Relaxed crystal structures

Ca3CSe (P-3m1), relaxed in r2SCAN:
{"group": "P-3m1", "cell": {"a": 4.03, "c": 20.607}, "sites": [["Ca", "2c", 0, 0, 0.2364], ["Ca", "2d", "1/3", "2/3", 0.0779], ["Ca", "2d", "1/3", "2/3", 0.4079], ["C", "2c", 0, 0, 0.4697], ["Se", "2d", "1/3", "2/3", 0.6785]]}

Ca3CSe (Pnma), relaxed in r2SCAN:
{"group": "Pnma", "cell": {"a": 7.113, "b": 9.781, "c": 6.834}, "sites": [["Se", "4c", 0.0601, 0.25, 0.9807], ["C", "4b", 0, 0, 0.5], ["Ca", "4c", 0.4639, 0.25, 0.0952], ["Ca", "8d", 0.2954, 0.0487, 0.7025]]}

Ca2C (Fm-3m), relaxed in r2SCAN:
{"group": "Fm-3m", "cell": {"a": 6.257}, "sites": [["C", "4a", 0, 0, 0], ["Ca", "8c", 0.25, 0.25, 0.25]]}

Ca3CSe (Cm), relaxed in r2SCAN:
{"group": "Cm", "cell": {"a": 7.166, "b": 4.003, "c": 20.026, "beta": 92.32}, "sites": [["Ca", "2a", 0.631, 0, 0.0804], ["Se", "2a", 0.3057, 0, 0.1705], ["Ca", "2a", 0.9851, 0, 0.2545], ["Se", "2a", 0.6634, 0, 0.3456], ["Ca", "2a", 0.3435, 0, 0.4304], ["Ca", "2a", 0.6844, 0, 0.5937], ["Ca", "2a", 0.0251, 0, 0.7544], ["Ca", "2a", 0.3627, 0, 0.9212], ["C", "2a", 0.9242, 0, 0.0157], ["C", "2a", 0.0637, 0, 0.9789]]}

Ca3CSe (P3m1), relaxed in r2SCAN:
{"group": "P3m1", "cell": {"a": 4.128, "c": 29.354}, "sites": [["Ca", "1a", 0, 0, 0], ["Ca", "1a", 0, 0, 0.3214], ["Ca", "1a", 0, 0, 0.6502], ["Ca", "1b", "1/3", "2/3", 0.1054], ["Ca", "1b", "1/3", "2/3", 0.4308], ["Ca", "1b", "1/3", "2/3", 0.7683], ["Ca", "1c", "2/3", "1/3", 0.2087], ["Ca", "1c", "2/3", "1/3", 0.5404], ["Ca", "1c", "2/3", "1/3", 0.8847], ["C", "1a", 0, 0, 0.0791], ["C", "1a", 0, 0, 0.1245], ["C", "1a", 0, 0, 0.1695], ["Se", "1a", 0, 0, 0.828], ["Se", "1b", "1/3", "2/3", 0.9464], ["Se", "1c", "2/3", "1/3", 0.7097]]}

Ca2C (C2/m), no spin, relaxed in r2SCAN:
{"group": "C2/m", "cell": {"a": 5.526, "b": 5.399, "c": 15.846, "beta": 94.31}, "sites": [["Ca", "4i", 0.1903, 0, 0.2364], ["Ca", "4i", 0.2701, 0, 0.5895], ["Ca", "4i", 0.3553, 0, 0.9126], ["C", "2a", 0, 0, 0], ["C", "4i", 0.1509, 0, 0.0699]]}

Ca3CSe (Cm), relaxed in r2SCAN:
{"group": "Cm", "cell": {"a": 5.804, "b": 5.736, "c": 24.313, "beta": 94.15}, "sites": [["C", "2a", 0, 0, 0], ["C", "2a", 0.8662, 0, 0.0422], ["C", "2a", 0.1215, 0, 0.955], ["Ca", "2a", 0.3983, 0, 0.0477], ["Ca", "2a", 0.6474, 0, 0.9378], ["Ca", "2a", 0.9066, 0, 0.1525], ["Se", "2a", 0.409, 0, 0.1633], ["Se", "2a", 0.9459, 0, 0.2835], ["Ca", "2a", 0.4459, 0, 0.2838], ["Ca", "2a", 0.9828, 0, 0.4055], ["Se", "2a", 0.4837, 0, 0.4085], ["Ca", "2a", 0.5217, 0, 0.5297], ["Ca", "2a", 0.0544, 0, 0.637], ["Ca", "2a", 0.5871, 0, 0.7458], ["Ca", "2a", 0.1173, 0, 0.8497]]}

Ca3CSe (Cm), relaxed in r2SCAN:
{"group": "Cm", "cell": {"a": 5.77, "b": 5.739, "c": 122.169, "beta": 91.24}, "sites": [["C", "2a", 0, 0, 0], ["C", "2a", 0.8598, 0, 0.0086], ["C", "2a", 0.1372, 0, 0.9914], ["Ca", "2a", 0.3668, 0, 0.0114], ["Ca", "2a", 0.6299, 0, 0.989], ["C", "2a", 0.2266, 0, 0.0404], ["C", "2a", 0.0891, 0, 0.049], ["C", "2a", 0.364, 0, 0.0317], ["Ca", "2a", 0.5973, 0, 0.0517], ["Ca", "2a", 0.8571, 0, 0.029], ["C", "2a", 0.4563, 0, 0.0807], ["C", "2a", 0.3192, 0, 0.0893], ["C", "2a", 0.5934, 0, 0.072], ["Ca", "2a", 0.8273, 0, 0.092], ["Ca", "2a", 0.0866, 0, 0.0693], ["C", "2a", 0.688, 0, 0.1209], ["C", "2a", 0.5506, 0, 0.1295], ["C", "2a", 0.8268, 0, 0.1123], ["Ca", "2a", 0.0548, 0, 0.1325], ["Ca", "2a", 0.3146, 0, 0.1096], ["C", "2a", 0.9049, 0, 0.1618], ["C", "2a", 0.7671, 0, 0.1704], ["C", "2a", 0.0377, 0, 0.1529], ["Ca", "2a", 0.2913, 0, 0.1716], ["Ca", "2a", 0.5536, 0, 0.1496], ["Ca", "2a", 0.7804, 0, 0.1926], ["Se", "2a", 0.2801, 0, 0.1945], ["Se", "2a", 0.7913, 0, 0.2182], ["Ca", "2a", 0.2915, 0, 0.2186], ["Ca", "2a", 0.8027, 0, 0.2428], ["Se", "2a", 0.3028, 0, 0.243], ["Se", "2a", 0.814, 0, 0.2675], ["Ca", "2a", 0.314, 0, 0.2675], ["Ca", "2a", 0.8252, 0, 0.292], ["Se", "2a", 0.3253, 0, 0.2921], ["Se", "2a", 0.8366, 0, 0.3166], ["Ca", "2a", 0.3365, 0, 0.3166], ["Ca", "2a", 0.8478, 0, 0.3411], ["Se", "2a", 0.3479, 0, 0.3412], ["Se", "2a", 0.8591, 0, 0.3657], ["Ca", "2a", 0.3591, 0, 0.3657], ["Ca", "2a", 0.8704, 0, 0.3902], ["Se", "2a", 0.3704, 0, 0.3903], ["Se", "2a", 0.8817, 0, 0.4148], ["Ca", "2a", 0.3816, 0, 0.4148], ["Ca", "2a", 0.8929, 0, 0.4393], ["Se", "2a", 0.3929, 0, 0.4394], ["Se", "2a", 0.9042, 0, 0.464], ["Ca", "2a", 0.4042, 0, 0.4639], ["Ca", "2a", 0.9154, 0, 0.4884], ["Se", "2a", 0.4155, 0, 0.4885], ["Se", "2a", 0.9267, 0, 0.5131], ["Ca", "2a", 0.4266, 0, 0.5129], ["Ca", "2a", 0.9379, 0, 0.5374], ["Se", "2a", 0.438, 0, 0.5377], ["Ca", "2a", 0.4492, 0, 0.5619], ["Ca", "2a", 0.959, 0, 0.5833], ["Ca", "2a", 0.4689, 0, 0.6049], ["Ca", "2a", -0.0212, 0, 0.6263], ["Ca", "2a", 0.4887, 0, 0.6478], ["Ca", "2a", -0.0014, 0, 0.6693], ["Ca", "2a", 0.5085, 0, 0.6908], ["Ca", "2a", 0.0184, 0, 0.7124], ["Ca", "2a", 0.5282, 0, 0.7339], ["Ca", "2a", 0.038, 0, 0.7555], ["Ca", "2a", 0.5477, 0, 0.777], ["Ca", "2a", 0.0576, 0, 0.7986], ["Ca", "2a", 0.5675, 0, 0.8201], ["Ca", "2a", 0.0774, 0, 0.8417], ["Ca", "2a", 0.5874, 0, 0.8632], ["Ca", "2a", 0.0971, 0, 0.8847], ["Ca", "2a", 0.6066, 0, 0.9063], ["Ca", "2a", 0.1158, 0, 0.9279], ["Ca", "2a", 0.6247, 0, 0.9495], ["Ca", "2a", 0.1327, 0, 0.9705]]}

Ca3CSe (Imm2), relaxed in r2SCAN:
{"group": "Imm2", "cell": {"a": 11.495, "b": 5.68, "c": 12.514}, "sites": [["C", "2a", 0, 0, 0.185], ["C", "4c", 0.1167, 0, 0.1884], ["Se", "2b", 0, 0.5, 0.9855], ["Se", "4c", 0.1785, 0, 0.8351], ["Ca", "2a", 0, 0, 0.9923], ["Ca", "2a", 0, 0, 0.3764], ["Ca", "2a", 0, 0, 0.6691], ["Ca", "4c", 0.3494, 0, 0.6715], ["Ca", "4c", 0.3277, 0, 0.0232], ["Ca", "4c", 0.3026, 0, 0.3212]]}

Ca3CSe (C2/m), no spin, relaxed in r2SCAN:
{"group": "C2/m", "cell": {"a": 7.185, "b": 3.995, "c": 159.716, "beta": 92.51}, "sites": [["Ca", "2a", 0, 0, 0], ["Ca", "2c", 0, 0, 0.5], ["Ca", "4i", 0.3599, 0, 0.0219], ["Ca", "4i", 0.7198, 0, 0.0439], ["Ca", "4i", 0.0797, 0, 0.0658], ["Ca", "4i", 0.4396, 0, 0.0877], ["Ca", "4i", 0.7995, 0, 0.1096], ["Ca", "4i", 0.1594, 0, 0.1316], ["Ca", "4i", 0.5191, 0, 0.1535], ["Ca", "4i", 0.876, 0, 0.1754], ["Ca", "4i", 0.1478, 0, 0.1957], ["Ca", "4i", 0.477, 0, 0.2179], ["Ca", "4i", 0.7475, 0, 0.2371], ["Ca", "4i", 0.0741, 0, 0.2593], ["Ca", "4i", 0.3444, 0, 0.2785], ["Ca", "4i", 0.673, 0, 0.3008], ["Ca", "4i", 0.9431, 0, 0.3199], ["Ca", "4i", 0.2779, 0, 0.341], ["Ca", "4i", 0.6185, 0, 0.3611], ["Ca", "4i", 0.9585, 0, 0.381], ["Ca", "4i", 0.2989, 0, 0.4009], ["Ca", "4i", 0.6391, 0, 0.4208], ["Ca", "4i", 0.9793, 0, 0.4406], ["Ca", "4i", 0.3196, 0, 0.4604], ["Ca", "4i", 0.6598, 0, 0.4802], ["Se", "4i", 0.68, 0, 0.011], ["Se", "4i", 0.0399, 0, 0.0329], ["Se", "4i", 0.3998, 0, 0.0548], ["Se", "4i", 0.7597, 0, 0.0767], ["Se", "4i", 0.1196, 0, 0.0987], ["Se", "4i", 0.4795, 0, 0.1206], ["Se", "4i", 0.8394, 0, 0.1425], ["Se", "4i", 0.1994, 0, 0.1644], ["C", "4i", 0.4461, 0, 0.1884], ["C", "4i", 0.5857, 0, 0.1839], ["C", "4i", 1.0416, 0, 0.2298], ["C", "4i", 0.1831, 0, 0.2252], ["C", "4i", 0.6385, 0, 0.2712], ["C", "4i", 0.7801, 0, 0.2666], ["C", "4i", 0.2377, 0, 0.3127], ["C", "4i", 0.3788, 0, 0.3081]]}

Ca3CSe (P63mc), relaxed in r2SCAN:
{"group": "P6_3mc", "cell": {"a": 4.088, "c": 58.061}, "sites": [["Ca", "2a", 0, 0, 0], ["Ca", "2a", 0, 0, 0.1044], ["Ca", "2a", 0, 0, 0.2149], ["Ca", "2a", 0, 0, 0.3314], ["Ca", "2b", "1/3", "2/3", 0.0473], ["Ca", "2b", "1/3", "2/3", 0.3915], ["Ca", "2b", "1/3", "2/3", 0.6597], ["Ca", "2b", "1/3", "2/3", 0.7711], ["Ca", "2b", "1/3", "2/3", 0.9515], ["C", "2b", "1/3", "2/3", 0.4769], ["C", "2b", "1/3", "2/3", 0.4998], ["C", "2b", "1/3", "2/3", 0.5228], ["Se", "2a", 0, 0, 0.4211], ["Se", "2b", "1/3", "2/3", 0.3009], ["Se", "2b", "1/3", "2/3", 0.8611]]}

Ca3CSe (P3m1), no spin, relaxed in r2SCAN:
{"group": "P3m1", "cell": {"a": 4.09, "c": 143.985}, "sites": [["Ca", "1a", 0, 0, 0], ["C", "1c", "2/3", "1/3", 0.0096], ["C", "1c", "2/3", "1/3", 0.0189], ["C", "1c", "2/3", "1/3", 0.0281], ["Ca", "1b", "1/3", "2/3", 0.0193], ["Ca", "1a", 0, 0, 0.0386], ["Se", "1b", "1/3", "2/3", 0.0507], ["Ca", "1c", "2/3", "1/3", 0.0628], ["Se", "1a", 0, 0, 0.0749], ["Ca", "1b", "1/3", "2/3", 0.087], ["Se", "1c", "2/3", "1/3", 0.0991], ["Ca", "1a", 0, 0, 0.1112], ["C", "1b", "1/3", "2/3", 0.1216], ["C", "1b", "1/3", "2/3", 0.1308], ["C", "1b", "1/3", "2/3", 0.14], ["Ca", "1c", "2/3", "1/3", 0.1308], ["Ca", "1a", 0, 0, 0.1504], ["Se", "1c", "2/3", "1/3", 0.1625], ["Ca", "1b", "1/3", "2/3", 0.1745], ["Se", "1a", 0, 0, 0.1867], ["Ca", "1c", "2/3", "1/3", 0.1988], ["Se", "1b", "1/3", "2/3", 0.2109], ["Ca", "1a", 0, 0, 0.2229], ["C", "1c", "2/3", "1/3", 0.2333], ["C", "1c", "2/3", "1/3", 0.2426], ["C", "1c", "2/3", "1/3", 0.2518], ["Ca", "1b", "1/3", "2/3", 0.2425], ["Ca", "1a", 0, 0, 0.2621], ["Se", "1b", "1/3", "2/3", 0.2742], ["Ca", "1c", "2/3", "1/3", 0.2863], ["Se", "1a", 0, 0, 0.2984], ["Ca", "1b", "1/3", "2/3", 0.3105], ["Se", "1c", "2/3", "1/3", 0.3226], ["Ca", "1a", 0, 0, 0.3347], ["C", "1b", "1/3", "2/3", 0.3451], ["C", "1b", "1/3", "2/3", 0.3543], ["C", "1b", "1/3", "2/3", 0.3635], ["Ca", "1c", "2/3", "1/3", 0.3542], ["Ca", "1a", 0, 0, 0.3738], ["Se", "1c", "2/3", "1/3", 0.3859], ["Ca", "1b", "1/3", "2/3", 0.398], ["Se", "1a", 0, 0, 0.4102], ["Ca", "1c", "2/3", "1/3", 0.4222], ["Se", "1b", "1/3", "2/3", 0.4344], ["Ca", "1a", 0, 0, 0.4464], ["C", "1c", "2/3", "1/3", 0.4568], ["C", "1c", "2/3", "1/3", 0.466], ["C", "1c", "2/3", "1/3", 0.4753], ["Ca", "1b", "1/3", "2/3", 0.4659], ["Ca", "1a", 0, 0, 0.4855], ["Se", "1b", "1/3", "2/3", 0.4977], ["Ca", "1c", "2/3", "1/3", 0.5097], ["Se", "1a", 0, 0, 0.5219], ["Ca", "1b", "1/3", "2/3", 0.5339], ["Se", "1c", "2/3", "1/3", 0.5462], ["Ca", "1a", 0, 0, 0.5583], ["Ca", "1c", "2/3", "1/3", 0.5809], ["Ca", "1b", "1/3", "2/3", 0.6032], ["Ca", "1a", 0, 0, 0.6252], ["Ca", "1c", "2/3", "1/3", 0.6473], ["Ca", "1b", "1/3", "2/3", 0.6693], ["Ca", "1a", 0, 0, 0.6912], ["Ca", "1c", "2/3", "1/3", 0.7131], ["Ca", "1b", "1/3", "2/3", 0.735], ["Ca", "1a", 0, 0, 0.7569], ["Ca", "1c", "2/3", "1/3", 0.7788], ["Ca", "1b", "1/3", "2/3", 0.8007], ["Ca", "1a", 0, 0, 0.8226], ["Ca", "1c", "2/3", "1/3", 0.8445], ["Ca", "1b", "1/3", "2/3", 0.8665], ["Ca", "1a", 0, 0, 0.8884], ["Ca", "1c", "2/3", "1/3", 0.9104], ["Ca", "1b", "1/3", "2/3", 0.9325], ["Ca", "1a", 0, 0, 0.9546], ["Ca", "1c", "2/3", "1/3", 0.977]]}
